Relaxed structures: Fm-3m NaCl(100) on P63/m LaBr3(10-10)

9 cells of NaCl(100) on 4 of LaBr3(10-10), with [01-3] along [0001]; the film is strained by +5.0% and −1.1% in the plane and −0.5% along its normal. The learned potential PET-MAD placed the film on the substrate, for up to three pairs of terminations. DFT then relaxed up to 6 Å on each side of the interface, with the rest of the substrate held and the rest of the film rigid, and the same atoms of each slab alone.

The interface (72 Br, 63 Cl, 24 La and 63 Na atoms), relaxed in r2SCAN+rVV10:
222
Lattice="-9.0303 0 0 -4.5152 -15.9461 0 0 0 53.76" pbc="T T F"
Br -7.9 -11.011 7.43
Br -3.385 -11.011 7.43
Br -7.9 -3.038 7.43
Br -3.385 -3.038 7.43
Br -12.415 -14.121 8.897
Br -7.9 -14.121 8.897
Br -7.9 -6.148 8.897
Br -3.385 -6.148 8.897
La -10.155 -11.942 9.211
La -5.64 -11.942 9.211
La -5.64 -3.969 9.211
La -1.125 -3.969 9.211
Br -10.155 -8.866 9.506
Br -5.64 -8.866 9.506
Br -5.64 -0.893 9.506
Br -1.125 -0.893 9.506
Br -7.902 -11.131 11.167
Br -3.386 -11.131 11.167
Br -7.902 -3.158 11.167
Br -3.386 -3.158 11.167
La -7.902 -8 11.446
La -3.387 -8 11.446
La -7.902 -0.027 11.446
La -3.387 -0.027 11.446
Br -10.161 -13.881 11.685
Br -5.645 -13.881 11.685
Br -10.161 -5.908 11.685
Br -5.645 -5.908 11.685
Br -10.159 -9.234 13.154
Br -5.644 -9.234 13.154
Br -5.644 -1.261 13.154
Br -1.129 -1.261 13.154
Br -12.417 -14.685 14.344
Br -7.902 -14.685 14.344
Br -7.902 -6.712 14.344
Br -3.386 -6.712 14.344
Br -7.902 -10.081 15.811
Br -3.386 -10.081 15.811
Br -7.902 -2.108 15.811
Br -3.386 -2.108 15.811
La -10.159 -7.973 16.051
La -5.644 -7.973 16.051
La -5.644 0 16.051
La -1.129 0 16.051
Br -10.159 -12.807 16.407
Br -5.644 -12.807 16.407
Br -10.159 -4.833 16.407
Br -5.644 -4.833 16.407
Br -12.417 -15.099 17.996
Br -7.902 -15.099 17.996
Br -7.902 -7.126 17.996
Br -3.386 -7.126 17.996
La -7.902 -11.96 18.352
La -3.386 -11.96 18.352
La -7.902 -3.987 18.352
La -3.386 -3.987 18.352
Br -10.159 -9.851 18.591
Br -5.644 -9.851 18.591
Br -5.644 -1.878 18.591
Br -1.129 -1.878 18.591
Br -10.159 -13.221 20.058
Br -5.644 -13.221 20.058
Br -10.159 -5.248 20.058
Br -5.644 -5.248 20.058
Br -7.902 -10.698 21.249
Br -3.386 -10.698 21.249
Br -7.902 -2.725 21.249
Br -3.386 -2.725 21.249
Br -12.407 -14.032 22.716
Br -7.909 -14.035 22.707
Br -7.892 -6.06 22.713
Br -3.393 -6.057 22.709
La -10.157 -11.93 22.969
La -5.647 -11.929 22.968
La -5.646 -3.951 22.977
La -1.126 -3.958 22.964
Br -10.16 -8.784 23.193
Br -5.65 -8.787 23.186
Br -5.645 -0.816 23.193
Br -1.127 -0.811 23.2
Br -7.912 -11.065 24.895
Br -3.381 -11.074 24.893
Br -7.919 -3.095 24.894
Br -3.37 -3.095 24.9
La -3.392 -7.982 25.141
La -12.416 -15.942 25.17
La -7.907 -7.972 25.169
La -3.388 -0.007 25.154
Br -5.652 -13.77 25.516
Br -10.16 -5.814 25.526
Br -5.642 -5.811 25.549
Br -10.143 -13.795 25.561
Br -5.654 -9.009 26.845
Br -5.665 -1.084 26.844
Br -10.184 -8.997 26.874
Br -1.129 -0.965 26.89
Cl -11.545 -14.762 29.573
Cl -5.978 -12.998 29.619
Cl -7.516 -7.65 29.644
Cl -1.996 -5.912 29.6
Cl -5.468 -4.156 29.65
Cl -9.463 -11.253 29.706
Na -6.708 -10.335 29.733
Na -2.707 -3.245 29.749
Cl -3.458 -0.563 29.713
Na -5.233 -15.67 29.764
Na -8.729 -13.866 29.782
Na -12.228 -12.099 29.755
Cl -3.904 -9.45 29.786
Na -10.236 -8.571 29.808
Na -4.739 -6.805 29.78
Na -8.235 -5.012 29.773
Cl -8.947 -2.402 29.779
Na -6.231 -1.495 29.777
Na -11.5 -14.773 32.444
Na -5.971 -12.995 32.446
Na -1.969 -5.911 32.446
Cl -5.217 -15.651 32.488
Cl -8.741 -13.891 32.491
Cl -12.245 -12.129 32.485
Na -9.476 -11.228 32.477
Cl -6.722 -10.338 32.473
Na -3.952 -9.461 32.51
Cl -10.223 -8.561 32.508
Na -7.476 -7.685 32.473
Cl -4.724 -6.797 32.492
Cl -8.236 -5.04 32.493
Na -5.474 -4.139 32.457
Cl -2.72 -3.259 32.48
Na -8.974 -2.372 32.506
Cl -6.217 -1.474 32.49
Na -3.455 -0.596 32.487
Na -5.222 -15.659 35.252
Cl -11.493 -14.773 35.252
Na -8.733 -13.887 35.252
Cl -5.974 -13.001 35.252
Na -12.245 -12.116 35.252
Cl -9.486 -11.23 35.252
Na -6.727 -10.344 35.252
Cl -3.967 -9.458 35.252
Na -10.238 -8.572 35.252
Cl -7.479 -7.686 35.252
Na -4.72 -6.8 35.252
Cl -1.961 -5.914 35.252
Na -8.232 -5.028 35.252
Cl -5.473 -4.142 35.252
Na -2.713 -3.257 35.252
Cl -8.984 -2.371 35.252
Na -6.225 -1.485 35.252
Cl -3.466 -0.599 35.252
Cl -5.222 -15.659 38.014
Na -11.493 -14.773 38.014
Cl -8.733 -13.887 38.014
Na -5.974 -13.001 38.014
Cl -12.245 -12.116 38.014
Na -9.486 -11.23 38.014
Cl -6.727 -10.344 38.014
Na -3.967 -9.458 38.014
Cl -10.238 -8.572 38.014
Na -7.479 -7.686 38.014
Cl -4.72 -6.8 38.014
Na -1.961 -5.914 38.014
Cl -8.232 -5.028 38.014
Na -5.473 -4.142 38.014
Cl -2.713 -3.257 38.014
Na -8.984 -2.371 38.014
Cl -6.225 -1.485 38.014
Na -3.466 -0.599 38.014
Na -5.222 -15.659 40.775
Cl -11.493 -14.773 40.775
Na -8.733 -13.887 40.775
Cl -5.974 -13.001 40.775
Na -12.245 -12.116 40.775
Cl -9.486 -11.23 40.775
Na -6.727 -10.344 40.775
Cl -3.967 -9.458 40.775
Na -10.238 -8.572 40.775
Cl -7.479 -7.686 40.775
Na -4.72 -6.8 40.775
Cl -1.961 -5.914 40.775
Na -8.232 -5.028 40.775
Cl -5.473 -4.142 40.775
Na -2.713 -3.257 40.775
Cl -8.984 -2.371 40.775
Na -6.225 -1.485 40.775
Cl -3.466 -0.599 40.775
Cl -5.225 -15.659 43.525
Cl -8.736 -13.887 43.525
Cl -12.248 -12.115 43.525
Cl -6.73 -10.344 43.525
Cl -10.242 -8.572 43.525
Cl -4.723 -6.8 43.525
Cl -8.235 -5.028 43.525
Cl -2.716 -3.257 43.525
Cl -6.228 -1.485 43.525
Na -11.48 -14.766 43.555
Na -5.962 -12.994 43.555
Na -9.474 -11.222 43.555
Na -3.955 -9.45 43.555
Na -7.467 -7.678 43.555
Na -1.948 -5.907 43.555
Na -5.46 -4.135 43.555
Na -8.972 -2.363 43.555
Na -3.453 -0.591 43.555
Na -5.22 -15.657 46.246
Na -8.732 -13.886 46.246
Na -12.243 -12.114 46.246
Na -6.725 -10.342 46.246
Na -10.237 -8.57 46.246
Na -4.718 -6.798 46.246
Na -8.23 -5.027 46.246
Na -2.711 -3.255 46.246
Na -6.223 -1.483 46.246
Cl -11.493 -14.774 46.348
Cl -5.974 -13.002 46.348
Cl -9.486 -11.23 46.348
Cl -3.967 -9.458 46.348
Cl -7.479 -7.686 46.348
Cl -1.961 -5.915 46.348
Cl -5.473 -4.143 46.348
Cl -8.984 -2.371 46.348
Cl -3.466 -0.599 46.348

The strained slab of Fm-3m NaCl(100) alone (63 Cl and 63 Na atoms), relaxed in r2SCAN+rVV10:
126
Lattice="-9.0303 0 0 -4.5152 -15.9461 0 0 0 30.24" pbc="T T F"
Cl -11.497 -14.777 6.789
Cl -5.976 -12.998 6.788
Cl -9.489 -11.23 6.787
Cl -3.967 -9.458 6.786
Cl -7.477 -7.689 6.786
Cl -1.96 -5.914 6.79
Cl -5.475 -4.142 6.788
Cl -8.987 -2.373 6.788
Cl -3.46 -0.598 6.786
Na -5.22 -15.655 6.891
Na -8.72 -13.878 6.893
Na -12.238 -12.114 6.891
Na -6.722 -10.343 6.894
Na -10.239 -8.569 6.895
Na -4.726 -6.796 6.892
Na -8.229 -5.025 6.891
Na -2.705 -3.254 6.894
Na -6.222 -1.482 6.895
Cl -5.223 -15.661 9.608
Na -11.489 -14.775 9.571
Cl -8.735 -13.89 9.606
Na -5.97 -13.002 9.571
Cl -12.247 -12.119 9.606
Na -9.48 -11.231 9.571
Cl -6.728 -10.347 9.609
Na -3.96 -9.463 9.575
Cl -10.237 -8.574 9.608
Na -7.475 -7.687 9.576
Cl -4.72 -6.803 9.607
Na -1.963 -5.916 9.569
Cl -8.232 -5.031 9.607
Na -5.47 -4.146 9.572
Cl -2.716 -3.261 9.609
Na -8.977 -2.371 9.574
Cl -6.224 -1.487 9.608
Na -3.458 -0.602 9.574
Na -5.223 -15.662 12.358
Cl -11.494 -14.776 12.358
Na -8.735 -13.89 12.358
Cl -5.975 -13.005 12.358
Na -12.246 -12.119 12.358
Cl -9.487 -11.233 12.358
Na -6.728 -10.347 12.358
Cl -3.969 -9.461 12.358
Na -10.24 -8.575 12.358
Cl -7.48 -7.689 12.358
Na -4.721 -6.803 12.358
Cl -1.962 -5.917 12.358
Na -8.233 -5.031 12.358
Cl -5.474 -4.146 12.358
Na -2.714 -3.26 12.358
Cl -8.985 -2.374 12.358
Na -6.226 -1.488 12.358
Cl -3.467 -0.602 12.358
Cl -5.223 -15.662 15.119
Na -11.494 -14.776 15.119
Cl -8.735 -13.89 15.119
Na -5.975 -13.005 15.119
Cl -12.246 -12.119 15.119
Na -9.487 -11.233 15.119
Cl -6.728 -10.347 15.119
Na -3.969 -9.461 15.119
Cl -10.24 -8.575 15.119
Na -7.48 -7.689 15.119
Cl -4.721 -6.803 15.119
Na -1.962 -5.917 15.119
Cl -8.233 -5.031 15.119
Na -5.474 -4.146 15.119
Cl -2.714 -3.26 15.119
Na -8.985 -2.374 15.119
Cl -6.226 -1.488 15.119
Na -3.467 -0.602 15.119
Na -5.223 -15.662 17.88
Cl -11.494 -14.776 17.88
Na -8.735 -13.89 17.88
Cl -5.975 -13.005 17.88
Na -12.246 -12.119 17.88
Cl -9.487 -11.233 17.88
Na -6.728 -10.347 17.88
Cl -3.969 -9.461 17.88
Na -10.24 -8.575 17.88
Cl -7.48 -7.689 17.88
Na -4.721 -6.803 17.88
Cl -1.962 -5.917 17.88
Na -8.233 -5.031 17.88
Cl -5.474 -4.146 17.88
Na -2.714 -3.26 17.88
Cl -8.985 -2.374 17.88
Na -6.226 -1.488 17.88
Cl -3.467 -0.602 17.88
Cl -5.226 -15.662 20.63
Cl -8.738 -13.89 20.63
Cl -12.249 -12.119 20.63
Cl -6.731 -10.347 20.63
Cl -10.243 -8.575 20.63
Cl -4.724 -6.803 20.63
Cl -8.236 -5.031 20.63
Cl -2.717 -3.26 20.63
Cl -6.229 -1.488 20.63
Na -11.482 -14.769 20.661
Na -5.963 -12.997 20.661
Na -9.475 -11.225 20.661
Na -3.956 -9.453 20.661
Na -7.468 -7.682 20.661
Na -1.949 -5.91 20.661
Na -5.461 -4.138 20.661
Na -8.973 -2.366 20.661
Na -3.455 -0.594 20.661
Na -5.221 -15.661 23.351
Na -8.733 -13.889 23.351
Na -12.245 -12.117 23.351
Na -6.726 -10.345 23.351
Na -10.238 -8.573 23.351
Na -4.719 -6.801 23.351
Na -8.231 -5.03 23.351
Na -2.713 -3.258 23.351
Na -6.224 -1.486 23.351
Cl -11.494 -14.777 23.454
Cl -5.975 -13.005 23.454
Cl -9.487 -11.233 23.454
Cl -3.969 -9.461 23.454
Cl -7.48 -7.689 23.454
Cl -1.962 -5.918 23.454
Cl -5.474 -4.146 23.454
Cl -8.985 -2.374 23.454
Cl -3.467 -0.602 23.454
